Relaxed structures: PdSn4 with Ni on 1 of 4 Pd sites

The cell and atoms relaxed within their starting symmetry. The learned potential PET-MAD chose the sites of any additives.

The crystal (NiPd3Sn16), relaxed in r2SCAN:
{"group": "C2", "cell": {"a": 12.852, "b": 12.787, "c": 6.621, "beta": 119.04}, "sites": [["Ni", "2a", 0, 0.2499, 0], ["Pd", "2a", 0, 0.7502, 0], ["Pd", "4c", 0.2499, 0.5, 0.0006], ["Sn", "4c", 0.0208, 0.0893, 0.7507], ["Sn", "4c", 0.0232, 0.5854, 0.7465], ["Sn", "4c", 0.0977, 0.3326, 0.753], ["Sn", "4c", 0.1005, 0.8359, 0.7464], ["Sn", "4c", 0.1444, 0.411, 0.2474], ["Sn", "4c", 0.1514, 0.9141, 0.2556], ["Sn", "4c", 0.2213, 0.1677, 0.2455], ["Sn", "4c", 0.2274, 0.6639, 0.2552]]}
